Relaxed structures: bilayer RuOCl2

The layers stand free in vacuum.

One layer alone (2 Cl, 1 O and 1 Ru atoms), relaxed in r2SCAN+rVV10:
4
Lattice="3.5176 0 0 0 3.6453 0 0 0 25.92" pbc="T T F"
Cl 0 1.823 14.173
O 1.759 0 15.794
Ru 1.759 1.823 15.794
Cl 0 1.823 17.415
